Relaxed crystal structures

Sc2Au2Pb (P4/mbm), relaxed in r2SCAN:
{"group": "P4/mbm", "cell": {"a": 7.741, "c": 3.506}, "sites": [["Sc", "4g", 0.165, 0.665, 0], ["Au", "4h", 0.3716, 0.8716, 0.5], ["Pb", "2b", 0, 0, 0.5]]}

LaAu2Ge2 (I4/mmm), relaxed in r2SCAN:
{"group": "I4/mmm", "cell": {"a": 4.469, "c": 10.491}, "sites": [["La", "2a", 0, 0, 0], ["Au", "4d", 0, 0.5, 0.25], ["Ge", "4e", 0, 0, 0.3825]]}

Au2In2Sn (P63/mmc), relaxed in r2SCAN:
{"group": "P6_3/mmc", "cell": {"a": 4.494, "c": 13.363}, "sites": [["Au", "4f", "1/3", "2/3", 0.1441], ["In", "4f", "1/3", "2/3", 0.9306], ["Sn", "2b", 0, 0, 0.25]]}

Au2In2Bi (P63/mmc), relaxed in r2SCAN:
{"group": "P6_3/mmc", "cell": {"a": 4.604, "c": 13.436}, "sites": [["Au", "4f", "1/3", "2/3", 0.1385], ["In", "4f", "1/3", "2/3", 0.9291], ["Bi", "2b", 0, 0, 0.25]]}

Au2In2Bi (P-3m1), no spin, relaxed in r2SCAN:
{"group": "P-3m1", "cell": {"a": 4.566, "c": 6.945}, "sites": [["Bi", "1a", 0, 0, 0], ["Au", "2d", "1/3", "2/3", 0.2322], ["In", "2d", "1/3", "2/3", 0.6463]]}

Au2InBi2 (P63/mmc), no spin, relaxed in r2SCAN:
{"group": "P6_3/mmc", "cell": {"a": 4.741, "c": 13.494}, "sites": [["Au", "4f", "1/3", "2/3", 0.1486], ["Bi", "4f", "1/3", "2/3", 0.9233], ["In", "2b", 0, 0, 0.25]]}

Au2InSn2 (P63mc), relaxed in r2SCAN:
{"group": "P6_3mc", "cell": {"a": 4.556, "c": 13.273}, "sites": [["Au", "2b", "1/3", "2/3", 0.145], ["Au", "2b", "1/3", "2/3", 0.3603], ["In", "2b", "1/3", "2/3", 0.9301], ["Sn", "2b", "1/3", "2/3", 0.5736], ["Sn", "2a", 0, 0, 0.258]]}

Au2InBi2 (P63mc), no spin, relaxed in r2SCAN:
{"group": "P6_3mc", "cell": {"a": 4.714, "c": 13.563}, "sites": [["Au", "2b", "1/3", "2/3", 0.143], ["Au", "2b", "1/3", "2/3", 0.3587], ["In", "2b", "1/3", "2/3", 0.9217], ["Bi", "2b", "1/3", "2/3", 0.5728], ["Bi", "2a", 0, 0, 0.2558]]}

Au2Sn2Bi (P63/mmc), relaxed in r2SCAN:
{"group": "P6_3/mmc", "cell": {"a": 4.693, "c": 13.276}, "sites": [["Au", "4f", "1/3", "2/3", 0.1358], ["Sn", "4f", "1/3", "2/3", 0.922], ["Bi", "2b", 0, 0, 0.25]]}

AgAu2In2 (P-3m1), relaxed in r2SCAN:
{"group": "P-3m1", "cell": {"a": 4.677, "c": 5.602}, "sites": [["Ag", "1a", 0, 0, 0], ["In", "2d", "1/3", "2/3", 0.3271], ["Au", "2d", "1/3", "2/3", 0.8181]]}

AgAu2Sn2 (P-3m1), no spin, relaxed in r2SCAN:
{"group": "P-3m1", "cell": {"a": 4.69, "c": 5.909}, "sites": [["Ag", "1a", 0, 0, 0], ["Sn", "2d", "1/3", "2/3", 0.2918], ["Au", "2d", "1/3", "2/3", 0.7816]]}
